Relaxed structures from a DFT study of F on N's site in TiN (Fm-3m)

They can include metastable forms and reference structures, such as a clean host or a free molecule. Learned potentials proposed many of the starting structures, and made any amorphous part.

A periodic cell (FN63Ti64), relaxed in PBEsol:
128
Lattice="0 8.4076 8.4076 8.4076 0 8.4076 8.4076 8.4076 0" pbc="T T T"
Ti 0.035 0.034 0.033
Ti 4.169 4.168 0.033
F 2.102 2.101 2.099
N 4.188 4.187 2.101
Ti 6.305 4.225 2.101
Ti 4.225 6.305 2.1
N 6.305 6.305 2.101
Ti 8.386 6.305 2.1
Ti 6.305 8.385 2.101
N 8.421 8.422 2.101
Ti 4.169 0.033 4.168
N 4.188 2.101 4.187
Ti 6.305 2.101 4.224
Ti 0.034 4.169 4.168
N 2.101 4.187 4.188
Ti 4.169 4.168 4.168
N 6.308 4.205 4.205
Ti 2.102 6.304 4.224
N 4.206 6.307 4.205
Ti 6.305 6.305 4.224
N 8.404 6.302 4.205
Ti 10.509 6.305 4.224
N 6.303 8.404 4.205
Ti 8.441 8.441 4.168
N 10.509 8.421 4.188
Ti 6.305 10.508 4.224
N 8.422 10.508 4.187
Ti 10.509 10.508 4.393
Ti 4.226 2.101 6.304
N 6.305 2.101 6.305
Ti 8.385 2.1 6.304
Ti 2.101 4.225 6.304
N 4.206 4.206 6.307
Ti 6.305 4.224 6.305
N 8.405 4.205 6.302
Ti 10.509 4.225 6.305
N 2.101 6.305 6.304
Ti 4.224 6.305 6.304
N 6.305 6.305 6.304
Ti 8.386 6.305 6.305
N 10.509 6.305 6.305
Ti 2.102 8.385 6.305
N 4.206 8.404 6.302
Ti 6.305 8.386 6.304
N 8.404 8.404 6.307
Ti 10.509 8.385 6.304
N 12.614 8.404 6.307
Ti 4.225 10.508 6.305
N 6.305 10.509 6.305
Ti 8.385 10.509 6.304
N 10.509 10.509 6.337
N 8.404 12.613 6.307
Ti 6.306 2.101 8.385
N 8.422 2.101 8.421
N 6.303 4.206 8.404
Ti 8.442 4.168 8.44
N 10.509 4.188 8.422
Ti 2.101 6.305 8.385
N 4.206 6.303 8.404
Ti 6.305 6.304 8.385
N 8.405 6.307 8.404
Ti 10.509 6.305 8.385
N 12.614 6.307 8.404
N 2.101 8.422 8.421
Ti 4.168 8.441 8.441
N 6.307 8.404 8.404
Ti 8.435 8.435 8.434
N 10.509 8.409 8.408
Ti 12.583 8.434 8.434
N 14.711 8.404 8.404
N 4.188 10.508 8.422
Ti 6.305 10.509 8.385
N 8.409 10.509 8.408
Ti 10.51 10.508 8.362
N 12.609 10.508 8.408
N 6.307 12.613 8.404
Ti 8.435 12.583 8.434
N 10.509 12.608 8.408
Ti 12.583 12.583 8.434
N 8.404 14.71 8.404
Ti 6.305 4.225 10.508
N 8.422 4.188 10.508
Ti 10.509 4.394 10.509
Ti 4.225 6.305 10.508
N 6.305 6.305 10.508
Ti 8.385 6.305 10.508
N 10.509 6.338 10.508
N 4.188 8.421 10.509
Ti 6.305 8.385 10.508
N 8.409 8.409 10.508
Ti 10.509 8.363 10.508
N 12.609 8.409 10.508
Ti 4.394 10.508 10.509
N 6.339 10.509 10.508
Ti 8.364 10.508 10.508
N 10.509 10.509 10.508
Ti 12.655 10.508 10.508
N 14.68 10.508 10.508
Ti 16.625 10.509 10.508
N 8.409 12.609 10.508
N 12.609 12.608 10.508
Ti 10.509 12.654 10.508
N 10.509 14.679 10.508
Ti 10.508 16.624 10.509
N 8.404 6.307 12.613
N 6.308 8.404 12.613
Ti 8.435 8.435 12.582
N 10.509 8.409 12.608
Ti 12.583 8.434 12.583
N 8.409 10.509 12.608
N 12.609 10.508 12.608
Ti 8.435 12.582 12.582
N 10.509 12.608 12.608
Ti 12.583 12.583 12.583
N 14.711 12.613 12.613
N 12.614 14.71 12.613
Ti 14.713 14.712 12.631
Ti 10.509 10.509 12.653
N 8.405 8.404 14.71
N 10.509 10.508 14.678
N 12.614 12.613 14.71
Ti 14.713 12.631 14.712
Ti 12.632 14.713 14.712
N 14.713 14.712 14.712
Ti 16.794 14.712 14.712
Ti 14.713 16.793 14.712
Ti 10.509 10.508 16.623
Ti 14.713 14.712 16.793
